Relaxed surfaces of Mn3P (I-4)

Miller indices refer to the conventional cell with roughly a = 9.4 Å, c = 4.7 Å. A slab's termination, or an adsorbate's site, needn't be the most stable one. Unless it was free, the lattice is the bulk crystal's, which may come from another functional.

A (110) slab with C added as an adsorbate (1 C, 96 Mn and 32 P atoms, net moment 0.2 μB), relaxed in r2SCAN with the first 64 atoms held:
129
Lattice="9.3428 0 0 0 13.4038 0 0 0 26.3008" pbc="T T F"
Mn 3.541 0.009 5.915
Mn 8.212 0.009 5.915
Mn 1.205 6.711 5.915
Mn 5.877 6.711 5.915
P 2.215 1.957 6.139
P 6.886 1.957 6.139
P 4.55 8.659 6.139
P 9.222 8.659 6.139
Mn 4.568 2.448 6.185
Mn 9.239 2.448 6.185
Mn 2.232 9.15 6.185
Mn 6.903 9.15 6.185
Mn 2.281 4.314 6.353
Mn 6.953 4.314 6.353
P 4.595 4.796 6.414
P 9.267 4.796 6.414
Mn 4.617 11.016 6.353
Mn 9.288 11.016 6.353
P 2.26 11.498 6.414
P 6.931 11.498 6.414
Mn 1.131 0.054 7.271
Mn 5.803 0.054 7.271
Mn 3.467 6.756 7.271
Mn 8.138 6.756 7.271
Mn 3.572 1.337 8.434
Mn 8.244 1.337 8.434
Mn 1.202 2.722 8.368
Mn 5.873 2.722 8.368
Mn 1.237 8.039 8.434
Mn 5.908 8.039 8.434
Mn 3.538 9.424 8.368
Mn 8.209 9.424 8.368
Mn 1.192 5.522 8.604
Mn 5.864 5.522 8.604
Mn 3.528 12.224 8.604
Mn 8.199 12.224 8.604
Mn 3.541 4.124 8.652
Mn 8.212 4.124 8.652
Mn 1.205 10.826 8.652
Mn 5.876 10.826 8.652
Mn 1.158 0.184 9.777
Mn 5.83 0.184 9.777
Mn 3.494 6.886 9.777
Mn 8.165 6.886 9.777
P 2.427 2.226 10.352
P 7.098 2.226 10.352
P 0.091 8.928 10.352
P 4.762 8.928 10.352
Mn 0.073 2.611 10.727
Mn 4.745 2.611 10.727
P 4.654 4.997 10.749
P 9.325 4.997 10.749
Mn 2.409 9.313 10.727
Mn 7.081 9.313 10.727
P 2.318 11.699 10.749
P 6.989 11.699 10.749
Mn 2.333 4.527 11.048
Mn 7.005 4.527 11.048
Mn 4.669 11.229 11.048
Mn 9.34 11.229 11.048
Mn 3.563 0.266 11.244
Mn 8.235 0.266 11.244
Mn 1.228 6.968 11.244
Mn 5.899 6.968 11.244
Mn 3.563 6.439 12.56
Mn 8.241 6.447 12.56
Mn 1.224 13.135 12.554
Mn 5.894 13.139 12.558
Mn 2.337 2.172 12.753
Mn 7.009 2.179 12.754
Mn 4.656 8.873 12.754
Mn 9.323 8.88 12.753
P 9.33 1.703 13.048
P 2.294 8.406 13.031
P 4.66 1.708 13.052
Mn 0.089 4.091 13.075
Mn 4.755 4.096 13.068
P 6.983 8.416 13.067
Mn 2.397 10.791 13.073
Mn 7.069 10.799 13.069
P 7.111 4.485 13.445
P 0.08 11.182 13.45
P 2.446 4.474 13.457
P 4.751 11.178 13.451
Mn 1.171 6.509 14.032
Mn 5.83 6.526 14.018
Mn 3.485 13.231 14.022
Mn 8.161 13.223 14.02
Mn 3.556 2.589 15.145
Mn 8.226 2.583 15.139
Mn 1.158 9.291 15.136
Mn 1.205 1.197 15.196
Mn 5.875 1.191 15.193
Mn 3.486 7.903 15.158
Mn 5.858 9.317 15.153
Mn 8.143 7.882 15.261
Mn 1.226 3.999 15.445
Mn 5.889 3.964 15.412
Mn 3.588 5.381 15.388
Mn 8.263 5.363 15.36
Mn 3.508 10.719 15.437
Mn 8.193 10.691 15.434
Mn 1.212 12.084 15.368
Mn 5.892 12.086 15.362
Mn 5.857 6.588 16.523
Mn 1.221 6.662 16.549
Mn 3.465 13.388 16.519
Mn 8.149 13.362 16.518
P 2.269 8.664 17.315
Mn 4.536 9.208 17.346
P 4.614 1.912 17.397
P 9.3 1.926 17.37
Mn 6.984 2.367 17.433
Mn 2.31 2.425 17.462
P 6.85 8.58 17.549
Mn 9.272 9.097 17.466
Mn 4.625 4.25 17.604
Mn 9.314 4.271 17.624
P 6.964 4.699 17.584
Mn 6.871 10.935 17.581
Mn 2.208 11.007 17.625
P 2.308 4.804 17.672
P 4.524 11.507 17.652
P 9.195 11.465 17.662
Mn 1.205 0.008 17.888
Mn 5.897 -0.001 17.876
Mn 8.258 6.671 17.863
Mn 3.646 6.802 17.943
C 5.383 7.703 18.149

A (110) slab with O added as an adsorbate (96 Mn, 1 O and 32 P atoms, net moment 0.7 μB), relaxed in r2SCAN with the first 64 atoms held:
129
Lattice="9.3428 0 0 0 13.4038 0 0 0 26.3008" pbc="T T F"
Mn 3.541 0.009 5.915
Mn 8.212 0.009 5.915
Mn 1.205 6.711 5.915
Mn 5.877 6.711 5.915
P 2.215 1.957 6.139
P 6.886 1.957 6.139
P 4.55 8.659 6.139
P 9.222 8.659 6.139
Mn 4.568 2.448 6.185
Mn 9.239 2.448 6.185
Mn 2.232 9.15 6.185
Mn 6.903 9.15 6.185
Mn 2.281 4.314 6.353
Mn 6.953 4.314 6.353
P 4.595 4.796 6.414
P 9.267 4.796 6.414
Mn 4.617 11.016 6.353
Mn 9.288 11.016 6.353
P 2.26 11.498 6.414
P 6.931 11.498 6.414
Mn 1.131 0.054 7.271
Mn 5.803 0.054 7.271
Mn 3.467 6.756 7.271
Mn 8.138 6.756 7.271
Mn 3.572 1.337 8.434
Mn 8.244 1.337 8.434
Mn 1.202 2.722 8.368
Mn 5.873 2.722 8.368
Mn 1.237 8.039 8.434
Mn 5.908 8.039 8.434
Mn 3.538 9.424 8.368
Mn 8.209 9.424 8.368
Mn 1.192 5.522 8.604
Mn 5.864 5.522 8.604
Mn 3.528 12.224 8.604
Mn 8.199 12.224 8.604
Mn 3.541 4.124 8.652
Mn 8.212 4.124 8.652
Mn 1.205 10.826 8.652
Mn 5.876 10.826 8.652
Mn 1.158 0.184 9.777
Mn 5.83 0.184 9.777
Mn 3.494 6.886 9.777
Mn 8.165 6.886 9.777
P 2.427 2.226 10.352
P 7.098 2.226 10.352
P 0.091 8.928 10.352
P 4.762 8.928 10.352
Mn 0.073 2.611 10.727
Mn 4.745 2.611 10.727
P 4.654 4.997 10.749
P 9.325 4.997 10.749
Mn 2.409 9.313 10.727
Mn 7.081 9.313 10.727
P 2.318 11.699 10.749
P 6.989 11.699 10.749
Mn 2.333 4.527 11.048
Mn 7.005 4.527 11.048
Mn 4.669 11.229 11.048
Mn 9.34 11.229 11.048
Mn 3.563 0.266 11.244
Mn 8.235 0.266 11.244
Mn 1.228 6.968 11.244
Mn 5.899 6.968 11.244
Mn 8.231 6.433 12.546
Mn 3.574 6.437 12.566
Mn 1.231 13.137 12.577
Mn 5.899 13.143 12.574
Mn 4.661 8.874 12.719
Mn 9.329 8.876 12.71
Mn 2.327 2.176 12.752
Mn 6.997 2.179 12.755
P 9.318 1.707 13.049
P 2.31 8.414 13.007
P 6.983 8.406 13.021
P 4.645 1.71 13.056
Mn 0.07 4.094 13.07
Mn 4.746 4.098 13.081
Mn 2.428 10.809 13.069
Mn 7.086 10.803 13.063
P 2.425 4.485 13.455
P 7.091 4.493 13.455
P 0.097 11.157 13.478
P 4.771 11.162 13.485
Mn 1.153 6.53 13.99
Mn 3.505 13.216 14.047
Mn 8.178 13.218 14.043
Mn 5.82 6.549 14.072
Mn 1.193 9.336 15.014
Mn 5.851 9.345 15.017
Mn 3.528 2.617 15.14
Mn 8.202 2.606 15.137
Mn 3.534 7.915 15.088
Mn 8.262 7.894 15.07
Mn 1.185 1.21 15.203
Mn 5.851 1.22 15.205
Mn 1.186 4.009 15.432
Mn 3.556 5.413 15.386
Mn 8.253 5.407 15.351
Mn 1.237 12.093 15.413
Mn 5.9 12.105 15.411
Mn 5.865 4.036 15.453
Mn 3.542 10.698 15.498
Mn 8.196 10.726 15.468
Mn 8.157 0.01 16.548
Mn 1.114 6.727 16.481
Mn 5.721 6.777 16.632
Mn 3.488 13.399 16.551
P 7.113 8.867 17
P 2.316 8.78 17.088
Mn 0.043 9.213 17.345
P 4.594 1.987 17.379
P 9.266 1.989 17.38
Mn 2.28 2.459 17.448
Mn 6.958 2.474 17.444
Mn 4.691 9.139 17.492
Mn 4.548 4.319 17.633
Mn 9.224 4.352 17.622
P 2.2 4.82 17.625
P 6.89 4.828 17.63
Mn 2.264 11.071 17.71
Mn 6.94 11.106 17.73
P 4.586 11.529 17.724
P 9.263 11.539 17.734
Mn 8.182 6.85 17.809
Mn 1.222 0.094 17.9
Mn 5.891 0.096 17.91
Mn 3.387 6.806 17.955
O 5.01 7.527 18.408

A (110) slab (96 Mn and 32 P atoms), relaxed in r2SCAN with the first 64 atoms held:
128
Lattice="9.3428 0 0 0 13.4038 0 0 0 26.3008" pbc="T T F"
Mn 3.541 0.009 5.915
Mn 8.212 0.009 5.915
Mn 1.205 6.711 5.915
Mn 5.877 6.711 5.915
P 2.215 1.957 6.139
P 6.886 1.957 6.139
P 4.55 8.659 6.139
P 9.222 8.659 6.139
Mn 4.568 2.448 6.185
Mn 9.239 2.448 6.185
Mn 2.232 9.15 6.185
Mn 6.903 9.15 6.185
Mn 2.281 4.314 6.353
Mn 6.953 4.314 6.353
P 4.595 4.796 6.414
P 9.267 4.796 6.414
Mn 4.617 11.016 6.353
Mn 9.288 11.016 6.353
P 2.26 11.498 6.414
P 6.931 11.498 6.414
Mn 1.131 0.054 7.271
Mn 5.803 0.054 7.271
Mn 3.467 6.756 7.271
Mn 8.138 6.756 7.271
Mn 3.572 1.337 8.434
Mn 8.244 1.337 8.434
Mn 1.202 2.722 8.368
Mn 5.873 2.722 8.368
Mn 1.237 8.039 8.434
Mn 5.908 8.039 8.434
Mn 3.538 9.424 8.368
Mn 8.209 9.424 8.368
Mn 1.192 5.522 8.604
Mn 5.864 5.522 8.604
Mn 3.528 12.224 8.604
Mn 8.199 12.224 8.604
Mn 3.541 4.124 8.652
Mn 8.212 4.124 8.652
Mn 1.205 10.826 8.652
Mn 5.876 10.826 8.652
Mn 1.158 0.184 9.777
Mn 5.83 0.184 9.777
Mn 3.494 6.886 9.777
Mn 8.165 6.886 9.777
P 2.427 2.226 10.352
P 7.098 2.226 10.352
P 0.091 8.928 10.352
P 4.762 8.928 10.352
Mn 0.073 2.611 10.727
Mn 4.745 2.611 10.727
P 4.654 4.997 10.749
P 9.325 4.997 10.749
Mn 2.409 9.313 10.727
Mn 7.081 9.313 10.727
P 2.318 11.699 10.749
P 6.989 11.699 10.749
Mn 2.333 4.527 11.048
Mn 7.005 4.527 11.048
Mn 4.669 11.229 11.048
Mn 9.34 11.229 11.048
Mn 3.563 0.266 11.244
Mn 8.235 0.266 11.244
Mn 1.228 6.968 11.244
Mn 5.899 6.968 11.244
Mn 3.563 6.44 12.556
Mn 8.235 6.44 12.556
Mn 1.229 13.143 12.557
Mn 5.9 13.143 12.557
Mn 2.333 2.178 12.754
Mn 7.004 2.178 12.753
Mn 4.669 8.88 12.753
Mn 9.341 8.88 12.753
P 4.653 1.71 13.051
P 9.324 1.71 13.051
Mn 0.074 4.095 13.074
Mn 4.745 4.095 13.074
P 2.319 8.411 13.051
P 6.991 8.411 13.051
Mn 2.41 10.797 13.074
Mn 7.081 10.798 13.074
P 2.426 4.482 13.449
P 7.097 4.482 13.45
P 0.091 11.182 13.45
P 4.763 11.182 13.45
Mn 1.157 6.525 14.025
Mn 5.828 6.525 14.024
Mn 3.495 13.225 14.025
Mn 8.166 13.226 14.024
Mn 3.538 2.588 15.148
Mn 8.209 2.588 15.148
Mn 1.206 9.288 15.148
Mn 5.877 9.289 15.147
Mn 1.187 1.189 15.199
Mn 5.859 1.189 15.199
Mn 3.529 7.891 15.198
Mn 8.201 7.892 15.197
Mn 1.2 3.992 15.435
Mn 5.872 3.991 15.435
Mn 3.571 5.374 15.368
Mn 8.243 5.374 15.368
Mn 3.537 10.693 15.435
Mn 8.208 10.693 15.435
Mn 1.235 12.076 15.369
Mn 5.907 12.076 15.369
Mn 1.129 6.661 16.529
Mn 5.8 6.66 16.529
Mn 3.469 13.362 16.53
Mn 8.14 13.363 16.53
P 4.594 1.919 17.388
P 9.266 1.92 17.388
Mn 2.28 2.402 17.448
Mn 6.952 2.402 17.448
P 2.259 8.621 17.387
P 6.931 8.622 17.384
Mn 4.617 9.101 17.447
Mn 9.288 9.103 17.446
Mn 4.566 4.269 17.618
Mn 9.238 4.268 17.619
Mn 2.231 10.969 17.617
Mn 6.903 10.971 17.617
P 2.212 4.758 17.661
P 6.885 4.758 17.661
P 4.55 11.459 17.661
P 9.222 11.459 17.662
Mn 1.206 0.005 17.885
Mn 5.877 0.005 17.885
Mn 3.539 6.706 17.886
Mn 8.21 6.707 17.885
